Relaxed structures: P63/mmc Os(0001) on P-3m1 Mg3Sb2(0001)

3 cells of Os(0001) on 1 of Mg3Sb2(0001), with [01-10] along [11-20]; the film is strained by −3.5% and −3.5% in the plane and +1.6% along its normal. The learned potential PET-MAD placed the film on the substrate, for up to three pairs of terminations. DFT then relaxed up to 6 Å on each side of the interface, with the rest of the substrate held and the rest of the film rigid, and the same atoms of each slab alone.

The interface (Mg12Os18Sb8), relaxed in r2SCAN+rVV10:
38
Lattice="4.5591 0 0 -2.2795 3.9483 0 0 0 53.76" pbc="T T F"
Mg 2.278 1.322 7.305
Sb -0.002 2.638 8.017
Mg 0.008 0.003 9.753
Sb 2.28 1.315 11.341
Mg 0 2.632 12.347
Mg 2.28 1.316 14.265
Sb 0 2.632 15.27
Mg 0 0 16.908
Sb 2.28 1.316 18.545
Mg 0 2.632 19.55
Mg 2.28 1.316 21.468
Sb 0 2.632 22.473
Mg 0 0 24.111
Sb 2.28 1.316 25.748
Mg 0 2.632 26.754
Mg 2.28 1.316 28.671
Sb -0.005 2.635 29.707
Mg 0.005 0.005 31.252
Sb 2.288 1.34 33.101
Mg 0.005 2.654 33.303
Os 1.499 0.019 35.64
Os 3.776 1.315 35.63
Os 1.517 2.638 35.636
Os 4.545 0.014 37.77
Os 2.268 1.328 37.771
Os -0.012 2.644 37.761
Os 1.507 0.013 39.942
Os 3.786 1.328 39.941
Os 1.507 2.644 39.94
Os 4.545 0.01 42.184
Os 2.265 1.326 42.184
Os -0.014 2.642 42.184
Os 1.505 0.011 44.398
Os 3.785 1.327 44.398
Os 1.505 2.643 44.398
Os 4.547 0.012 46.528
Os 2.267 1.328 46.528
Os -0.012 2.644 46.528

The strained slab of P63/mmc Os(0001) alone (Os18), relaxed in r2SCAN+rVV10:
18
Lattice="4.5591 0 0 -2.2795 3.9483 0 0 0 24" pbc="T T F"
Os 1.507 0.021 6.543
Os 3.787 1.337 6.543
Os 1.507 2.653 6.543
Os 4.544 0.017 8.664
Os 2.265 1.333 8.664
Os -0.015 2.649 8.664
Os 1.505 0.017 10.853
Os 3.785 1.333 10.853
Os 1.505 2.649 10.853
Os 4.544 0.017 13.091
Os 2.265 1.333 13.091
Os -0.015 2.649 13.091
Os 1.505 0.018 15.305
Os 3.785 1.334 15.305
Os 1.505 2.65 15.305
Os 4.546 0.02 17.435
Os 2.267 1.336 17.435
Os -0.013 2.652 17.435
